Relaxed structures from a DFT study of CoI2 adsorbed on Co(0001)

They can include metastable forms and reference structures, such as a clean host or a free molecule. Learned potentials proposed many of the starting structures, and made any amorphous part.

A slab (Co65I2, net moment 105.6 μB), relaxed in rev-vdW-DF2 with the first 32 atoms held:
67
Lattice="9.913 0 0 -4.9565 8.5849 0 0 0 22.5" pbc="T T F"
Co 0 1.431 6
Co 2.478 1.431 6
Co 4.957 1.431 6
Co 7.435 1.431 6
Co -1.239 3.577 6
Co 1.239 3.577 6
Co 3.717 3.577 6
Co 6.196 3.577 6
Co -2.478 5.723 6
Co 0 5.723 6
Co 2.478 5.723 6
Co 4.957 5.723 6
Co -3.717 7.87 6
Co -1.239 7.87 6
Co 1.239 7.87 6
Co 3.717 7.87 6
Co 1.239 0.715 8.001
Co 3.717 0.715 8.001
Co 6.196 0.715 8.001
Co 8.674 0.715 8.001
Co 0 2.862 8.001
Co 2.478 2.862 8.001
Co 4.957 2.862 8.001
Co 7.435 2.862 8.001
Co -1.239 5.008 8.001
Co 1.239 5.008 8.001
Co 3.717 5.008 8.001
Co 6.196 5.008 8.001
Co -2.478 7.154 8.001
Co 0 7.154 8.001
Co 2.478 7.154 8.001
Co 4.957 7.154 8.001
Co 0.003 1.425 10.04
Co 2.488 1.439 10.038
Co 4.972 1.394 9.99
Co 1.246 3.566 10.048
Co 3.71 3.589 10.035
Co 6.215 3.578 10.039
Co -2.457 5.72 10.01
Co 0.019 5.712 10.039
Co 4.952 5.715 10.039
Co -3.707 7.864 10.03
Co -1.232 7.858 10.033
Co 1.253 7.865 10.045
Co 3.726 7.875 10.041
Co 7.432 1.435 10.069
Co -1.243 3.57 10.05
Co 2.495 5.716 10.054
Co 4.909 2.782 11.883
Co 1.243 0.708 11.969
Co 3.706 0.682 11.956
Co 6.185 0.687 12.025
Co 8.687 0.717 11.997
Co 2.463 2.844 12.035
Co 0 2.861 11.966
Co -1.23 5.022 11.976
Co 1.237 5.013 11.983
Co 6.226 5.069 11.974
Co 0.002 7.149 11.972
Co 2.495 7.145 11.971
Co -2.477 7.155 11.973
Co 4.966 7.169 11.973
Co 7.446 2.904 12.072
Co 3.767 5.018 12.084
Co 5.583 3.748 13.723
I 7.052 1.693 14.38
I 3.074 4.006 14.41

A slab (Co65I2, net moment 106.2 μB), relaxed in rev-vdW-DF2 with the first 32 atoms held:
67
Lattice="9.913 0 0 -4.9565 8.5849 0 0 0 22.5" pbc="T T F"
Co 0 1.431 6
Co 2.478 1.431 6
Co 4.957 1.431 6
Co 7.435 1.431 6
Co -1.239 3.577 6
Co 1.239 3.577 6
Co 3.717 3.577 6
Co 6.196 3.577 6
Co -2.478 5.723 6
Co 0 5.723 6
Co 2.478 5.723 6
Co 4.957 5.723 6
Co -3.717 7.87 6
Co -1.239 7.87 6
Co 1.239 7.87 6
Co 3.717 7.87 6
Co 1.239 0.715 8.001
Co 3.717 0.715 8.001
Co 6.196 0.715 8.001
Co 8.674 0.715 8.001
Co 0 2.862 8.001
Co 2.478 2.862 8.001
Co 4.957 2.862 8.001
Co 7.435 2.862 8.001
Co -1.239 5.008 8.001
Co 1.239 5.008 8.001
Co 3.717 5.008 8.001
Co 6.196 5.008 8.001
Co -2.478 7.154 8.001
Co 0 7.154 8.001
Co 2.478 7.154 8.001
Co 4.957 7.154 8.001
Co 0 1.43 10.036
Co 2.479 1.426 10.031
Co 4.971 1.426 10.047
Co 7.433 1.429 10.048
Co -1.238 3.579 10.047
Co 1.244 3.573 10.035
Co 3.728 3.568 10.04
Co -2.467 5.713 10.047
Co -0.005 5.711 10.029
Co 2.481 5.721 10.025
Co 4.97 5.718 10.041
Co -3.713 7.871 10.031
Co 1.248 7.88 10.029
Co 3.723 7.867 10.034
Co 6.188 3.582 10.061
Co -1.243 7.872 10.056
Co 1.227 0.722 11.978
Co 6.22 0.695 12.039
Co 8.681 0.708 11.975
Co 3.686 0.762 11.996
Co 0.01 2.858 11.974
Co 2.459 2.875 11.968
Co 4.942 2.867 12.017
Co 7.45 2.853 11.968
Co -1.209 4.996 12.036
Co 1.261 5 11.97
Co 3.717 5.009 11.966
Co 6.185 5.019 12.018
Co 0.066 7.116 11.962
Co 2.496 7.139 11.97
Co -2.534 7.158 11.996
Co 4.936 7.164 11.968
Co -1.105 7.792 13.774
I 5.077 1.413 14.375
I -2.404 5.628 14.375

A slab (Co65I2, net moment 105.8 μB), relaxed in rev-vdW-DF2 with the first 32 atoms held:
67
Lattice="9.913 0 0 -4.9565 8.5849 0 0 0 22.5" pbc="T T F"
Co 0 1.431 6
Co 2.478 1.431 6
Co 4.957 1.431 6
Co 7.435 1.431 6
Co -1.239 3.577 6
Co 1.239 3.577 6
Co 3.717 3.577 6
Co 6.196 3.577 6
Co -2.478 5.723 6
Co 0 5.723 6
Co 2.478 5.723 6
Co 4.957 5.723 6
Co -3.717 7.87 6
Co -1.239 7.87 6
Co 1.239 7.87 6
Co 3.717 7.87 6
Co 1.239 0.715 8.001
Co 3.717 0.715 8.001
Co 6.196 0.715 8.001
Co 8.674 0.715 8.001
Co 0 2.862 8.001
Co 2.478 2.862 8.001
Co 4.957 2.862 8.001
Co 7.435 2.862 8.001
Co -1.239 5.008 8.001
Co 1.239 5.008 8.001
Co 3.717 5.008 8.001
Co 6.196 5.008 8.001
Co -2.478 7.154 8.001
Co 0 7.154 8.001
Co 2.478 7.154 8.001
Co 4.957 7.154 8.001
Co 0.018 1.422 10.027
Co 2.482 1.419 10.046
Co 4.964 1.419 10.046
Co 7.427 1.421 10.029
Co -1.235 3.568 10.023
Co 1.244 3.572 10.031
Co 3.722 3.565 10.034
Co 6.2 3.572 10.031
Co -2.474 5.726 10.038
Co 0.007 5.727 10.038
Co 2.489 5.714 10.028
Co 4.957 5.715 10.028
Co -3.707 7.873 10.047
Co 1.241 7.872 10.047
Co -1.233 7.848 10.059
Co 3.723 7.856 10.052
Co 1.236 0.74 12.034
Co 3.72 0.723 11.967
Co 6.204 0.739 12.035
Co 8.678 0.782 11.96
Co -0.002 2.876 11.966
Co 2.479 2.863 11.972
Co 4.961 2.864 11.971
Co 7.441 2.875 11.968
Co -1.235 4.999 11.963
Co 1.242 4.978 11.963
Co 3.722 4.985 11.977
Co 6.201 4.978 11.964
Co -2.478 7.131 12.019
Co 0.005 7.132 12.017
Co 2.461 7.094 11.992
Co 4.981 7.096 11.988
Co 3.725 8.015 13.768
I -3.664 7.983 14.369
I 1.199 7.966 14.368

A slab (Co65I2, net moment 105.8 μB), relaxed in rev-vdW-DF2 with the first 32 atoms held:
67
Lattice="9.913 0 0 -4.9565 8.5849 0 0 0 22.5" pbc="T T F"
Co 0 1.431 6
Co 2.478 1.431 6
Co 4.957 1.431 6
Co 7.435 1.431 6
Co -1.239 3.577 6
Co 1.239 3.577 6
Co 3.717 3.577 6
Co 6.196 3.577 6
Co -2.478 5.723 6
Co 0 5.723 6
Co 2.478 5.723 6
Co 4.957 5.723 6
Co -3.717 7.87 6
Co -1.239 7.87 6
Co 1.239 7.87 6
Co 3.717 7.87 6
Co 1.239 0.715 8.001
Co 3.717 0.715 8.001
Co 6.196 0.715 8.001
Co 8.674 0.715 8.001
Co 0 2.862 8.001
Co 2.478 2.862 8.001
Co 4.957 2.862 8.001
Co 7.435 2.862 8.001
Co -1.239 5.008 8.001
Co 1.239 5.008 8.001
Co 3.717 5.008 8.001
Co 6.196 5.008 8.001
Co -2.478 7.154 8.001
Co 0 7.154 8.001
Co 2.478 7.154 8.001
Co 4.957 7.154 8.001
Co 0.011 1.421 10.027
Co 2.479 1.423 10.029
Co 4.961 1.433 10.038
Co 7.442 1.435 10.038
Co -1.238 3.58 10.046
Co 3.727 3.58 10.048
Co -2.471 5.712 10.046
Co -0.008 5.714 10.029
Co 2.496 5.714 10.027
Co 4.96 5.711 10.046
Co -3.713 7.857 10.034
Co -1.236 7.865 10.031
Co 1.243 7.86 10.023
Co 3.722 7.864 10.031
Co 1.245 3.563 10.052
Co 6.201 3.556 10.059
Co 1.243 0.693 11.976
Co 3.722 0.687 11.964
Co 6.2 0.707 11.963
Co 8.676 0.686 11.963
Co -0.019 2.802 11.989
Co 2.501 2.806 11.991
Co 4.956 2.84 12.018
Co 7.439 2.841 12.018
Co -1.231 5.031 12.037
Co 3.714 5.033 12.034
Co 6.198 5.016 11.967
Co 1.243 5.075 11.96
Co -2.474 7.157 11.971
Co 0.006 7.168 11.968
Co 2.475 7.169 11.966
Co 4.957 7.156 11.972
Co 1.23 3.725 13.768
I -1.294 3.681 14.371
I 3.755 3.684 14.368

A slab (Co65I2, net moment 105.8 μB), relaxed in rev-vdW-DF2 with the first 32 atoms held:
67
Lattice="9.913 0 0 -4.9565 8.5849 0 0 0 22.5" pbc="T T F"
Co 0 1.431 6
Co 2.478 1.431 6
Co 4.957 1.431 6
Co 7.435 1.431 6
Co -1.239 3.577 6
Co 1.239 3.577 6
Co 3.717 3.577 6
Co 6.196 3.577 6
Co -2.478 5.723 6
Co 0 5.723 6
Co 2.478 5.723 6
Co 4.957 5.723 6
Co -3.717 7.87 6
Co -1.239 7.87 6
Co 1.239 7.87 6
Co 3.717 7.87 6
Co 1.239 0.715 8.001
Co 3.717 0.715 8.001
Co 6.196 0.715 8.001
Co 8.674 0.715 8.001
Co 0 2.862 8.001
Co 2.478 2.862 8.001
Co 4.957 2.862 8.001
Co 7.435 2.862 8.001
Co -1.239 5.008 8.001
Co 1.239 5.008 8.001
Co 3.717 5.008 8.001
Co 6.196 5.008 8.001
Co -2.478 7.154 8.001
Co 0 7.154 8.001
Co 2.478 7.154 8.001
Co 4.957 7.154 8.001
Co 0.017 1.419 10.027
Co 2.481 1.42 10.047
Co 4.957 1.426 10.038
Co 7.445 1.431 10.023
Co -1.235 3.589 10.029
Co 3.725 3.58 10.028
Co 6.202 3.576 10.031
Co -2.464 5.723 10.047
Co -0.002 5.72 10.047
Co 2.492 5.719 10.027
Co 4.97 5.725 10.034
Co -3.705 7.872 10.047
Co 1.24 7.862 10.037
Co 3.725 7.867 10.031
Co 1.254 3.579 10.052
Co -1.218 7.875 10.059
Co 1.216 0.705 12.034
Co 3.737 0.726 12.018
Co 6.206 0.715 11.963
Co 8.66 0.71 11.966
Co -0.056 2.824 11.96
Co 7.426 2.848 11.968
Co 2.539 2.869 11.99
Co 4.984 2.872 11.963
Co -1.255 4.989 12.037
Co 3.739 5.014 11.976
Co 6.196 5.002 11.972
Co 1.282 5.053 11.99
Co -2.484 7.147 11.967
Co 0.021 7.16 12.018
Co 2.505 7.166 11.963
Co 4.956 7.152 11.972
Co 1.109 3.507 13.768
I 2.408 1.341 14.367
I -0.113 5.715 14.371
